Relaxed structures from a DFT study of these cases:
- a C dangling bond (backed by three Si) with added F near the interface of Al2O3 on 4H-SiC(0001)
- a C dangling bond (backed by three Si) near the interface of Al2O3 on 4H-SiC(0001)

They can include metastable forms and reference structures, such as a clean host or a free molecule. Learned potentials proposed many of the starting structures, and made any amorphous part.

A periodic cell (Al50C75FH3O81Si75), relaxed in r2SCAN:
285
Lattice="11.0974 0 0 -0.4268 11.0892 0 0.2194 0.2714 24.2736" pbc="T T T"
C 8.171 0.793 0.117
C 10.316 3.104 0.211
C 7.315 3.748 0.189
C 4.275 4.435 0.173
C 6.485 6.649 0.217
C 0.422 8.193 0.2
C 5.578 9.62 0.183
C 0.047 0.089 0.288
C 5.167 1.512 0.314
C 3.42 7.514 0.299
C 8.669 8.903 0.258
C 2.581 10.474 0.292
C 2.207 2.335 0.375
C 1.282 5.238 0.375
C 9.448 5.963 0.613
Si 6.479 0.26 0.801
Si 8.602 2.522 0.783
Si 5.602 3.267 0.832
Si 4.732 6.185 0.765
Si 6.884 8.394 0.794
Si 0.449 1.846 0.87
Si 7.682 5.43 0.948
Si 1.693 7.011 0.878
Si 3.917 9.206 0.913
Si 0.863 9.893 0.88
Si 8.991 10.68 0.852
Si 3.484 1.07 0.987
Si 2.632 4.053 1
Si 9.915 7.732 1.031
Si 10.733 4.7 1.12
C 6.465 0.293 2.725
C 8.596 2.521 2.723
C 5.601 3.267 2.746
C 4.731 6.221 2.71
C 6.901 8.433 2.718
C 3.469 1.056 2.83
C 0.486 1.802 2.774
C 2.615 4.021 2.85
C 7.721 5.464 2.82
C 1.742 6.965 2.785
C 3.886 9.203 2.786
C 0.907 9.92 2.776
C 9.017 10.663 2.756
C 10.726 4.729 2.932
C 9.876 7.708 2.874
Si 1.751 0.554 3.417
Si 9.864 1.3 3.393
Si 6.888 2.025 3.365
Si 3.911 2.786 3.436
Si 6.004 4.989 3.405
Si 3.042 5.756 3.421
Si 8.15 7.204 3.425
Si 5.179 7.944 3.365
Si 2.182 8.69 3.418
Si 10.295 9.446 3.434
Si 7.311 10.159 3.38
Si 4.34 10.909 3.417
Si 0.918 3.497 3.483
Si 8.992 4.225 3.451
Si 0.061 6.477 3.484
C 1.757 0.552 5.307
C 9.867 1.3 5.296
C 6.88 2.028 5.277
C 3.901 2.775 5.319
C 9.003 4.241 5.332
C 6.013 4.993 5.299
C 3.041 5.74 5.315
C 8.154 7.208 5.312
C 5.174 7.945 5.276
C 2.185 8.685 5.311
C 10.296 9.44 5.317
C 7.307 10.159 5.282
C 4.324 10.905 5.304
C 0.915 3.502 5.352
C 0.055 6.471 5.353
Si 6.458 0.303 5.918
Si 3.467 1.046 5.929
Si 0.478 1.777 5.946
Si 8.577 2.518 5.935
Si 5.61 3.266 5.928
Si 2.622 4.009 5.949
Si 7.724 5.483 5.936
Si 4.747 6.228 5.934
Si 9.863 7.71 5.941
Si 6.874 8.44 5.928
Si 3.897 9.177 5.928
Si 0.908 9.917 5.94
Si 9.009 10.664 5.926
Si 10.719 4.737 5.957
Si 1.764 6.963 5.956
C 6.447 0.299 7.803
C 3.465 1.046 7.812
C 0.481 1.776 7.826
C 8.573 2.519 7.822
C 5.613 3.271 7.813
C 2.62 4.004 7.831
C 10.719 4.736 7.835
C 7.735 5.489 7.815
C 4.749 6.227 7.822
C 1.762 6.953 7.837
C 9.865 7.71 7.814
C 6.871 8.439 7.814
C 3.891 9.177 7.823
C 0.91 9.907 7.822
C 9.007 10.662 7.81
Si 8.141 0.791 8.446
Si 5.178 1.542 8.431
Si 10.285 3.002 8.446
Si 8.577 8.935 8.448
Si 10.724 11.134 8.444
Si 2.194 2.277 8.453
Si 7.313 3.778 8.464
Si 4.33 4.499 8.45
Si 1.333 5.226 8.467
Si 9.44 5.988 8.453
Si 6.459 6.712 8.465
Si 3.468 7.453 8.465
Si 0.475 8.18 8.459
Si 5.597 9.666 8.466
Si 2.612 10.415 8.458
C 8.119 0.784 10.34
C 5.176 1.554 10.302
C 10.272 2.988 10.325
C 4.329 4.491 10.344
C 9.457 6.003 10.322
C 8.572 8.941 10.324
C 10.727 11.119 10.326
C 2.199 2.282 10.361
C 7.321 3.798 10.378
C 1.33 5.208 10.369
C 6.465 6.705 10.351
C 3.457 7.446 10.362
C 0.483 8.166 10.351
C 5.586 9.659 10.372
C 2.61 10.425 10.361
Si 0.476 1.764 10.912
Si 8.555 2.505 10.904
Si 5.62 3.269 10.932
Si 10.692 4.729 10.948
Si 8.996 10.658 10.915
Si 6.405 0.299 10.986
Si 3.488 1.066 10.963
Si 2.624 4.005 10.954
Si 7.786 5.542 11.041
Si 4.763 6.222 10.959
Si 1.751 6.922 10.972
Si 9.857 7.725 10.967
Si 6.872 8.426 11.005
Si 3.878 9.168 10.966
Si 0.907 9.885 10.957
H 0.507 1.718 12.387
O 10.587 4.668 12.531
H 4.73 6.193 12.451
O 9.069 10.74 12.549
O 6.183 0.359 12.618
O 3.629 1.154 12.639
O 8.434 2.445 12.564
O 5.603 3.194 12.603
O 2.768 4.016 12.633
O 1.826 6.873 12.634
O 9.746 7.899 12.619
O 6.907 8.289 12.603
O 3.761 9.259 12.617
O 0.888 9.69 12.6
O 8.005 5.701 12.672
Al 4.249 10.833 13.482
Al 4.001 2.897 13.569
Al 8.115 7.433 13.559
Al 9.35 4.116 13.654
Al 2 8.487 13.68
Al 10.164 9.444 13.692
Al 9.565 1.056 13.756
Al 6.899 2.358 13.751
Al 2.548 5.427 13.932
O 10.322 2.632 14.138
O 10.489 11.134 14.405
O 7.96 1.032 14.606
O 5.132 1.941 14.637
O 7.73 3.77 14.586
O 8.688 8.924 14.609
O 2.711 10.152 14.595
O 3.931 4.393 14.726
O 2.874 7.09 14.725
O 0.461 8.753 14.765
O 2.043 1.705 14.868
Al 1.102 11.078 14.867
O 1.258 4.563 14.956
O 9.754 5.248 15.031
Al 0.704 2.816 15.056
O 5.154 10.453 15.129
O 7.616 6.828 15.23
Al 7.935 5.14 15.711
Al 6.68 11.183 15.774
Al 0.122 5.502 15.969
Al 3.819 9.614 16.058
Al 8.137 8.398 16.209
Al 4.734 1.383 16.252
Al 4.439 4.396 16.411
Al 2.831 7.165 16.484
O 10.961 2.386 16.632
O 0.964 6.894 16.62
Al 0.366 8.622 16.588
O 0.588 10.682 16.605
O 6.227 4.386 16.755
O 4.522 8.008 16.814
O 2.3 8.885 16.83
O 6.395 1.384 16.893
O 7.358 10.02 16.894
O 3.471 11.12 17.018
O 4.042 2.778 17.135
O 9.697 8.483 17.128
O 3.251 5.531 17.245
O 8.881 5.054 17.293
Al 0.235 0.94 17.562
O 0.337 4.702 17.62
Al 6.85 2.951 17.689
Al 10.036 3.565 17.747
O 7.277 7.454 17.687
Al 1.919 10.432 17.848
O 8.528 2.622 18.087
Al 5.62 7.783 18.188
Al 8.617 6.471 18.32
O 1.846 1.081 18.378
Al 1.879 5.159 18.386
O 9.652 11.222 18.536
Al 3.267 2.112 18.578
O 0.57 9.075 18.617
Al 7.113 10.315 18.675
O 5.538 9.476 18.886
Al 9.885 9.07 18.955
O 10.633 2.617 19.234
O 2.367 3.552 19.194
O 2.715 9.952 19.322
Al 9.15 1.459 19.402
O 6.149 3.451 19.351
O 9.809 7.227 19.361
O 7.358 0.81 19.549
O 4.588 1.18 19.475
O 5.338 6.469 19.499
O 1.736 6.431 19.629
O 8.174 9.296 19.593
O 8.092 5.524 19.716
Al 4.305 10.467 19.666
Al 1.756 8.421 19.844
Al 6.448 5.114 19.924
Al 1.002 2.85 20.129
Al 5.916 2.035 20.445
O 3.318 8.104 20.677
Al 9.434 6.272 20.858
O 10.184 9.676 20.94
O 1.519 1.369 21.04
Al 4.424 6.892 21.047
O 9.62 1.132 21.192
O 0.703 4.203 21.193
Al 1.544 5.822 21.387
Al 8.5 9.172 21.389
O 4.503 10.316 21.431
O 1.347 9.2 21.521
Al 10.742 11.323 21.478
O 4.423 2.555 21.599
O 3.442 5.463 21.588
O 0.006 6.893 21.58
O 8.275 7.381 21.653
O 7.19 2.309 21.79
O 9.238 4.559 21.826
O 6.441 5.137 21.767
O 5.72 7.867 21.86
O 7.259 10.345 21.966
Al 2.983 1.449 22.123
Al 3.01 9.347 22.059
Al 8.263 0.927 22.371
Al 7.666 3.936 22.47
Al -0.012 8.518 22.494
Al 5.741 9.589 22.488
Al 3.947 4.064 22.61
Al 6.896 6.773 22.551
Al 10.807 4.299 22.716
O 2.769 10.981 23.048
O 0.373 0.348 23.138
O 9.353 9.123 23.113
O 2.612 2.826 23.177
O 1.241 5.294 23.213
O 3.514 8.07 23.154
F 9.81 6.184 23.429
H 5.359 1.771 23.494

A periodic cell (Al50C75FH3O81Si75), relaxed in r2SCAN:
285
Lattice="11.0974 0 0 -0.4268 11.0892 0 0.2194 0.2714 24.2736" pbc="T T T"
C 8.168 0.799 0.12
C 10.313 3.142 0.143
C 7.295 3.751 0.195
C 4.27 4.436 0.17
C 6.479 6.655 0.215
C 5.573 9.626 0.195
C 0.047 0.051 0.277
C 5.16 1.514 0.322
C 3.425 7.517 0.3
C 0.41 8.245 0.271
C 8.63 8.906 0.311
C 2.574 10.47 0.305
C 2.213 2.336 0.375
C 1.299 5.259 0.372
C 9.444 5.973 0.596
Si 6.473 0.265 0.811
Si 0.435 1.87 0.784
Si 8.614 2.546 0.759
Si 5.593 3.27 0.84
Si 4.729 6.184 0.768
Si 6.86 8.394 0.824
Si 7.679 5.435 0.94
Si 1.691 7.026 0.879
Si 3.914 9.208 0.92
Si 8.972 10.686 0.868
Si 3.479 1.074 0.996
Si 2.628 4.063 1.001
Si 0.879 9.91 0.963
Si 10.736 4.702 1.081
Si 9.898 7.734 1.054
C 6.461 0.297 2.732
C 0.477 1.792 2.726
C 8.595 2.527 2.712
C 4.728 6.221 2.715
C 6.887 8.432 2.738
C 3.467 1.055 2.838
C 5.596 3.269 2.751
C 7.718 5.468 2.816
C 1.742 6.975 2.789
C 3.881 9.206 2.794
C 0.907 9.931 2.824
C 9.011 10.666 2.763
C 2.614 4.02 2.85
C 10.725 4.734 2.908
C 9.869 7.708 2.89
Si 1.746 0.57 3.423
Si 9.862 1.308 3.382
Si 6.89 2.031 3.362
Si 3.908 2.788 3.439
Si 8.995 4.23 3.439
Si 6.003 4.991 3.405
Si 3.037 5.757 3.421
Si 8.143 7.203 3.434
Si 5.171 7.943 3.377
Si 2.183 8.691 3.436
Si 10.287 9.447 3.449
Si 7.303 10.161 3.389
Si 4.337 10.911 3.426
Si 0.909 3.496 3.457
Si 0.06 6.475 3.481
C 1.753 0.563 5.312
C 9.867 1.304 5.29
C 6.88 2.032 5.276
C 3.9 2.778 5.322
C 0.91 3.501 5.336
C 9.002 4.246 5.324
C 6.012 4.996 5.301
C 3.038 5.742 5.316
C 8.15 7.211 5.319
C 5.168 7.948 5.285
C 2.184 8.689 5.324
C 10.292 9.443 5.327
C 7.304 10.163 5.288
C 4.322 10.908 5.311
C 0.054 6.473 5.353
Si 6.456 0.308 5.921
Si 3.466 1.051 5.933
Si 0.475 1.784 5.945
Si 8.577 2.523 5.93
Si 5.61 3.269 5.927
Si 2.618 4.01 5.942
Si 10.718 4.739 5.95
Si 7.723 5.485 5.935
Si 4.744 6.23 5.937
Si 9.861 7.711 5.944
Si 6.871 8.443 5.932
Si 3.895 9.181 5.937
Si 0.906 9.924 5.944
Si 9.006 10.67 5.929
Si 1.762 6.965 5.959
C 6.446 0.303 7.807
C 3.465 1.051 7.816
C 0.48 1.781 7.826
C 8.573 2.523 7.819
C 5.612 3.274 7.813
C 2.617 4.008 7.826
C 10.719 4.739 7.831
C 7.735 5.492 7.815
C 4.748 6.231 7.824
C 1.761 6.957 7.839
C 9.864 7.714 7.817
C 6.87 8.444 7.819
C 3.89 9.182 7.83
C 0.91 9.913 7.826
C 9.005 10.668 7.813
Si 8.14 0.796 8.447
Si 5.177 1.546 8.433
Si 10.284 3.007 8.443
Si 4.328 4.502 8.447
Si 8.577 8.94 8.449
Si 10.723 11.14 8.444
Si 2.192 2.282 8.453
Si 7.314 3.782 8.46
Si 1.332 5.23 8.464
Si 9.441 5.992 8.451
Si 6.459 6.715 8.465
Si 3.467 7.457 8.468
Si 0.475 8.185 8.46
Si 5.596 9.671 8.471
Si 2.612 10.421 8.463
C 8.118 0.789 10.343
C 5.177 1.559 10.305
C 10.272 2.993 10.322
C 4.329 4.496 10.34
C 9.459 6.008 10.32
C 8.573 8.946 10.326
C 10.727 11.126 10.326
C 2.198 2.288 10.362
C 7.325 3.803 10.373
C 1.331 5.214 10.365
C 6.466 6.71 10.351
C 3.457 7.452 10.367
C 0.484 8.173 10.353
C 5.585 9.663 10.377
C 2.611 10.433 10.367
Si 0.476 1.77 10.912
Si 8.556 2.51 10.901
Si 5.624 3.276 10.922
Si 10.695 4.734 10.941
Si 8.997 10.664 10.915
Si 6.404 0.302 10.991
Si 3.488 1.076 10.966
Si 2.624 4.011 10.951
Si 7.788 5.546 11.037
Si 4.764 6.226 10.959
Si 1.75 6.927 10.973
Si 9.859 7.73 10.967
Si 6.873 8.43 11.006
Si 3.877 9.174 10.972
Si 0.907 9.893 10.959
H 0.507 1.723 12.386
H 4.732 6.194 12.45
O 10.598 4.673 12.523
O 9.077 10.748 12.549
O 6.177 0.353 12.624
O 3.631 1.171 12.645
O 8.438 2.451 12.562
O 5.617 3.211 12.592
O 2.773 4.026 12.63
O 1.825 6.881 12.637
O 9.75 7.907 12.621
O 6.907 8.291 12.604
O 3.75 9.27 12.627
O 0.887 9.699 12.603
O 8.011 5.705 12.667
Al 4.236 10.851 13.486
Al 4.027 2.93 13.555
Al 9.359 4.125 13.644
Al 8.12 7.436 13.554
Al 2.011 8.502 13.677
Al 10.161 9.459 13.689
Al 9.568 1.067 13.754
Al 6.905 2.372 13.751
Al 2.548 5.44 13.928
O 10.328 2.641 14.134
O 10.475 11.14 14.423
O 7.965 1.041 14.605
O 5.153 1.978 14.628
O 7.742 3.779 14.58
O 8.684 8.934 14.604
O 2.713 10.16 14.616
O 3.945 4.416 14.709
O 2.874 7.108 14.724
O 0.473 8.797 14.775
O 2.029 1.686 14.896
Al 1.084 11.064 14.896
O 1.265 4.564 14.955
O 9.763 5.269 15.004
Al 0.707 2.815 15.058
O 7.619 6.835 15.225
O 5.123 10.534 15.179
Al 7.952 5.149 15.698
Al 6.699 11.206 15.791
Al 0.122 5.504 15.965
Al 3.796 9.641 16.091
Al 4.758 1.352 16.221
Al 8.13 8.409 16.2
Al 4.461 4.396 16.391
Al 2.831 7.173 16.482
O 10.946 2.396 16.63
O 0.962 6.904 16.6
Al 0.366 8.626 16.591
O 0.572 10.69 16.645
O 6.247 4.401 16.753
O 4.517 8.034 16.812
O 6.41 1.395 16.897
O 2.292 8.894 16.873
O 7.364 10.033 16.905
O 4.074 2.768 17.093
O 9.695 8.493 17.113
O 3.436 11.145 17.061
O 3.27 5.535 17.219
O 8.924 5.08 17.264
Al 0.215 0.964 17.58
O 0.364 4.704 17.614
Al 6.847 2.962 17.692
O 7.271 7.479 17.673
Al 10.052 3.583 17.756
Al 1.883 10.433 17.903
O 8.529 2.664 18.107
Al 5.614 7.789 18.187
Al 8.6 6.48 18.293
O 1.819 1.112 18.424
Al 1.918 5.13 18.366
Al 3.311 2.079 18.523
O 0.555 9.046 18.645
O 9.649 11.247 18.571
Al 7.112 10.324 18.694
Al 9.868 9.032 18.926
O 5.533 9.482 18.898
O 2.422 3.528 19.14
O 10.656 2.615 19.233
O 6.119 3.431 19.343
Al 9.134 1.496 19.41
O 9.763 7.238 19.359
O 2.64 9.99 19.409
O 7.366 0.823 19.55
O 4.592 1.143 19.463
O 5.34 6.464 19.474
O 8.051 5.487 19.643
O 1.799 6.408 19.613
O 8.197 9.318 19.608
Al 4.273 10.429 19.7
Al 6.414 5.092 19.916
Al 1.756 8.344 19.852
Al 1.084 2.751 20.07
Al 5.893 2.012 20.438
O 3.392 8.134 20.611
Al 9.357 6.153 20.791
Al 4.447 6.886 21.032
O 10.19 9.742 21.04
O 1.517 1.279 21.075
O 9.574 1.204 21.226
O 0.928 3.94 21.294
Al 1.604 5.647 21.328
Al 11.098 0.343 21.437
O 10.986 6.143 21.424
Al 8.495 9.128 21.402
O 3.495 5.432 21.542
O 4.479 10.324 21.466
O 4.41 2.533 21.57
O 8.274 7.333 21.616
O 1.318 8.88 21.581
O 7.111 2.265 21.816
O 9.123 4.458 21.795
O 6.409 5.124 21.755
O 5.744 7.862 21.841
Al 2.986 9.284 22.044
O 7.246 10.325 21.959
Al 3.017 1.413 22.116
Al 8.205 0.914 22.381
Al 7.606 3.893 22.483
Al 6.904 6.755 22.545
Al 5.724 9.569 22.502
Al 3.946 4.046 22.603
Al 10.79 4.536 22.552
Al -0.047 9.105 22.723
O 2.689 10.925 23.048
O -0.089 11.012 23.106
O 2.677 2.771 23.195
O 1.338 5.339 23.215
O 3.582 8.073 23.15
O 9.247 9.059 23.162
F 9.807 6.211 23.412
H 5.353 1.771 23.501

A periodic cell (Al50C75FH3O81Si75), relaxed in r2SCAN:
285
Lattice="11.0974 0 0 -0.4268 11.0892 0 0.2194 0.2714 24.2736" pbc="T T T"
C 8.198 0.843 0.118
C 10.344 3.182 0.191
C 7.34 3.801 0.162
C 4.32 4.514 0.182
C 6.496 6.725 0.202
C 0.468 8.287 0.182
C 5.61 9.698 0.233
C 0.056 0.178 0.288
C 5.203 1.587 0.334
C 1.321 5.323 0.345
C 3.48 7.629 0.345
C 8.695 8.968 0.264
C 2.627 10.579 0.343
C 2.246 2.422 0.373
C 9.505 6.041 0.516
Si 6.513 0.328 0.818
Si 8.635 2.576 0.764
Si 5.637 3.337 0.845
Si 4.765 6.265 0.779
Si 1.734 7.1 0.847
Si 6.909 8.473 0.802
Si 0.482 1.925 0.858
Si 7.725 5.501 0.875
Si 0.896 9.991 0.867
Si 9.018 10.748 0.872
Si 3.519 1.165 1.015
Si 2.667 4.137 0.99
Si 9.957 7.806 1
Si 3.953 9.309 0.969
Si 10.773 4.775 1.089
C 6.495 0.365 2.741
C 8.627 2.584 2.709
C 4.763 6.294 2.714
C 6.93 8.494 2.724
C 0.517 1.874 2.766
C 5.636 3.338 2.751
C 2.646 4.097 2.842
C 7.769 5.533 2.766
C 1.782 7.04 2.764
C 9.913 7.767 2.846
C 3.919 9.289 2.829
C 0.933 9.997 2.768
C 9.038 10.721 2.767
C 3.501 1.139 2.852
C 10.759 4.801 2.903
Si 1.779 0.628 3.417
Si 9.895 1.363 3.385
Si 6.922 2.091 3.367
Si 3.941 2.864 3.442
Si 9.027 4.29 3.424
Si 6.046 5.061 3.387
Si 3.072 5.828 3.416
Si 8.186 7.266 3.406
Si 5.208 8.017 3.376
Si 2.211 8.765 3.418
Si 10.324 9.508 3.424
Si 7.335 10.222 3.388
Si 4.372 10.989 3.44
Si 0.948 3.567 3.47
Si 0.098 6.544 3.464
C 1.782 0.612 5.307
C 9.894 1.357 5.289
C 6.909 2.089 5.276
C 3.928 2.842 5.323
C 0.941 3.562 5.341
C 9.032 4.301 5.311
C 6.048 5.056 5.285
C 3.068 5.802 5.31
C 0.086 6.529 5.337
C 8.184 7.263 5.297
C 5.201 8.005 5.282
C 2.209 8.746 5.312
C 10.323 9.493 5.308
C 7.332 10.216 5.287
C 4.352 10.971 5.32
Si 6.486 0.363 5.92
Si 3.492 1.108 5.932
Si 0.503 1.835 5.939
Si 8.606 2.577 5.925
Si 5.64 3.328 5.922
Si 2.647 4.071 5.945
Si 10.746 4.796 5.944
Si 7.755 5.54 5.926
Si 4.775 6.287 5.929
Si 9.892 7.763 5.931
Si 6.903 8.494 5.923
Si 3.922 9.238 5.93
Si 0.932 9.975 5.937
Si 9.036 10.719 5.92
Si 1.79 7.022 5.954
C 6.474 0.352 7.801
C 3.486 1.095 7.813
C 0.504 1.823 7.82
C 8.598 2.569 7.812
C 5.635 3.321 7.809
C 2.641 4.055 7.828
C 10.742 4.785 7.824
C 7.759 5.535 7.807
C 4.77 6.275 7.817
C 1.785 7.002 7.836
C 9.888 7.754 7.806
C 6.896 8.487 7.808
C 3.916 9.228 7.825
C 0.932 9.956 7.819
C 9.034 10.709 7.806
Si 8.169 0.838 8.438
Si 5.2 1.59 8.425
Si 2.214 2.325 8.447
Si 10.309 3.049 8.435
Si 4.352 4.547 8.447
Si 9.463 6.032 8.447
Si 8.601 8.979 8.439
Si -0.349 11.18 8.445
Si 7.336 3.823 8.456
Si 1.351 5.273 8.464
Si 6.48 6.759 8.455
Si 3.491 7.503 8.467
Si 0.495 8.228 8.455
Si 5.626 9.718 8.46
Si 2.631 10.46 8.459
C 8.148 0.821 10.331
C 5.193 1.591 10.296
C 10.294 3.022 10.311
C 4.347 4.531 10.345
C 9.472 6.031 10.319
C 6.48 6.745 10.335
C 0.493 8.204 10.345
C 8.592 8.972 10.314
C 10.748 11.154 10.334
C 2.216 2.319 10.351
C 7.34 3.828 10.373
C 1.342 5.244 10.369
C 3.477 7.494 10.367
C 5.618 9.711 10.364
C 2.623 10.459 10.363
Si 3.499 1.097 10.947
Si 0.496 1.802 10.91
Si 8.583 2.537 10.893
Si 5.636 3.303 10.927
Si 2.64 4.04 10.943
Si 9.017 10.685 10.908
Si 6.436 0.35 10.975
Si 10.702 4.755 10.951
Si 7.792 5.573 11.024
Si 4.781 6.265 10.959
Si 1.764 6.965 10.962
Si 9.868 7.75 10.957
Si 6.89 8.462 10.997
Si 3.914 9.223 10.968
Si 0.923 9.912 10.977
H 0.531 1.763 12.385
H 4.758 6.23 12.449
O 10.565 4.633 12.531
O 9.07 10.724 12.546
O 6.241 0.47 12.625
O 3.631 1.176 12.626
O 8.467 2.447 12.556
O 5.618 3.196 12.601
O 2.78 4.015 12.624
O 1.797 6.902 12.615
O 9.731 7.892 12.612
O 6.914 8.315 12.594
O 3.871 9.353 12.602
O 0.886 9.684 12.623
O 7.967 5.718 12.652
Al 4.038 2.876 13.535
Al 8.081 7.389 13.542
Al 4.284 10.891 13.488
Al 9.355 4.002 13.649
Al 6.898 2.255 13.697
Al 1.912 8.411 13.718
Al 10.109 9.392 13.698
Al 9.563 0.985 13.789
Al 2.532 5.324 13.966
O 10.333 2.547 14.167
O 10.442 11.045 14.457
O 7.956 0.968 14.617
O 5.082 1.833 14.617
O 7.712 3.686 14.565
O 8.647 8.87 14.626
O 2.664 10.028 14.606
O 3.925 4.301 14.728
O 2.814 6.983 14.725
O 0.388 8.67 14.774
Al 1.056 10.933 14.907
O 2.005 1.544 14.954
O 1.246 4.438 14.972
O 9.733 5.154 15.011
Al 0.701 2.686 15.113
O 5.113 10.432 15.148
O 7.598 6.748 15.211
Al 7.934 5.057 15.681
Al 6.664 11.131 15.792
Al 0.087 5.382 15.964
Al 3.764 9.522 16.038
Al 4.686 1.256 16.247
Al 8.072 8.314 16.202
Al 4.418 4.268 16.413
Al 2.788 7.06 16.484
O 0.914 6.779 16.602
Al 0.3 8.489 16.606
O 0.525 10.506 16.645
O 10.941 2.254 16.682
O 6.195 4.286 16.759
O 4.478 7.932 16.755
O 2.239 8.758 16.822
O 6.353 1.31 16.898
O 7.335 9.951 16.901
O 3.978 2.651 17.131
O 3.436 10.986 17.065
O 3.236 5.416 17.202
O 9.612 8.241 17.189
O 8.881 4.981 17.28
Al 0.21 0.784 17.578
O 0.325 4.584 17.604
O 7.203 7.387 17.644
Al 6.826 2.867 17.695
Al 10.017 3.463 17.774
Al 1.876 10.232 17.903
O 8.501 2.537 18.112
Al 5.561 7.734 18.132
Al 8.608 6.457 18.227
Al 1.882 5.018 18.342
O 1.809 0.879 18.427
O 9.595 11.116 18.536
Al 3.192 1.976 18.58
O 0.489 8.927 18.657
Al 7.071 10.236 18.688
O 5.487 9.403 18.865
Al 9.824 8.967 19.05
O 2.321 3.438 19.18
O 10.591 2.58 19.3
O 6.074 3.363 19.334
O 2.712 9.628 19.327
Al 9.147 1.363 19.439
O 5.18 6.458 19.447
O 9.761 7.056 19.448
O 4.512 1.086 19.508
O 1.857 6.311 19.532
O 7.312 0.733 19.557
O 7.866 5.51 19.589
O 8.097 9.177 19.611
Al 4.226 10.377 19.632
Al 6.251 5.049 19.88
Al 1.534 8.154 19.942
Al 0.95 2.88 20.199
Al 5.918 1.938 20.438
Al 9.067 6.101 20.764
O 10.119 9.537 20.916
Al 4.305 6.936 20.974
O 1.56 1.447 21.089
O 2.937 7.965 21.07
O 9.653 0.955 21.162
O 0.672 4.319 21.168
Al 1.672 5.882 21.386
O 0.506 7.295 21.41
Al 8.432 9.12 21.427
O 4.424 10.237 21.389
Al -0.171 11.177 21.496
O 4.494 2.566 21.605
O 3.51 5.433 21.571
O 6.383 5.064 21.743
O 8.201 7.311 21.697
O 1.208 9.82 21.685
O 7.234 2.245 21.764
O 9.187 4.575 21.791
O 5.628 7.806 21.795
O 7.174 10.266 22.007
Al 3.035 1.542 22.131
Al 2.888 9.51 22.116
Al 8.314 0.837 22.37
Al 7.63 3.874 22.451
Al 6.776 6.728 22.547
Al 0.014 8.652 22.487
Al 4.062 4.094 22.619
Al 5.59 9.519 22.563
Al 10.815 4.395 22.706
O 9.347 9.128 23.113
O 2.875 11.147 23.121
O 11.24 0.519 23.152
O 2.679 2.922 23.18
O 1.281 5.368 23.182
F 10.005 6.268 23.296
O 3.763 8.513 23.286
H 5.39 1.826 23.515
